Relaxed crystal structures

Na5GaSe4 (P21/m), relaxed in PBE:
{"group": "P2_1/m", "cell": {"a": 8.096, "b": 9.126, "c": 7.106, "beta": 88.86}, "sites": [["Na", "2a", 0, 0, 0], ["Na", "2e", 0.5395, 0.25, 0.0265], ["Na", "4f", 0.3336, 0.0241, 0.6487], ["Na", "2e", 0.8424, 0.75, 0.6641], ["Ga", "2e", 0.8203, 0.25, 0.6365], ["Se", "2e", 0.8164, 0.25, 0.2901], ["Se", "2e", 0.1038, 0.25, 0.7558], ["Se", "4f", 0.6769, 0.0289, 0.765]]}

Rb5GaSe4 (P21/m), relaxed in PBE:
{"group": "P2_1/m", "cell": {"a": 9.291, "b": 10.305, "c": 8.236, "beta": 88}, "sites": [["Rb", "2a", 0, 0, 0], ["Rb", "2e", 0.5344, 0.25, 0.0541], ["Rb", "4f", 0.3368, 0.0464, 0.6342], ["Rb", "2e", 0.8763, 0.75, 0.6707], ["Ga", "2e", 0.8025, 0.25, 0.658], ["Se", "2e", 0.7761, 0.25, 0.3579], ["Se", "2e", 0.0596, 0.25, 0.7345], ["Se", "4f", 0.6872, 0.047, 0.7712]]}

Rb5GaSe4 (Cmc21), no spin, relaxed in PBE:
{"group": "Cmc2_1", "cell": {"a": 10.559, "b": 18.368, "c": 8.413}, "sites": [["Rb", "8b", 0.207, 0.9284, 0.54], ["Rb", "4a", 0, 0.5308, 0.3653], ["Rb", "8b", 0.7737, 0.7314, 0.3742], ["Ga", "4a", 0, 0.3398, 0.253], ["Se", "4a", 0, 0.3418, 0.5496], ["Se", "4a", 0, 0.212, 0.1494], ["Se", "8b", 0.3048, 0.9022, 0.1627]]}

Ga2TeSe2 (I41md), relaxed in PBE:
{"group": "I4_1md", "cell": {"a": 7.434, "c": 11.024}, "sites": [["Ga", "8b", 0, 0.2749, 0.231], ["Se", "8b", 0, 0.2476, 0.0086], ["Te", "4a", 0, 0, 0.3759]]}

Ga2TeSe2 (Cc), no spin, relaxed in PBE:
{"group": "Cc", "cell": {"a": 7.054, "b": 12.297, "c": 6.837, "beta": 108.99}, "sites": [["Ga", "4a", 0.0146, 0.4164, 0.0025], ["Ga", "4a", 0, 0.7466, 0], ["Se", "4a", 0.365, 0.079, 0.1165], ["Te", "4a", 0.3993, 0.4186, 0.1596], ["Se", "4a", 0.3805, 0.7469, 0.1137]]}

NaGaSe2 (Pna21), no spin, relaxed in PBE:
{"group": "Pna2_1", "cell": {"a": 7.001, "b": 9.421, "c": 6.817}, "sites": [["Na", "4a", 0.4219, 0.1167, 0.49], ["Ga", "4a", 0.0617, 0.1265, 0.011], ["Se", "4a", 0.0289, 0.1003, 0.3666], ["Se", "4a", 0.3977, 0.1562, 0.9146]]}

KGaSe2 (I4/mcm), no spin, relaxed in PBE:
{"group": "I4/mcm", "cell": {"a": 8.168, "c": 6.599}, "sites": [["K", "4a", 0, 0, 0.25], ["Ga", "4b", 0, 0.5, 0.25], ["Se", "8h", 0.159, 0.659, 0]]}
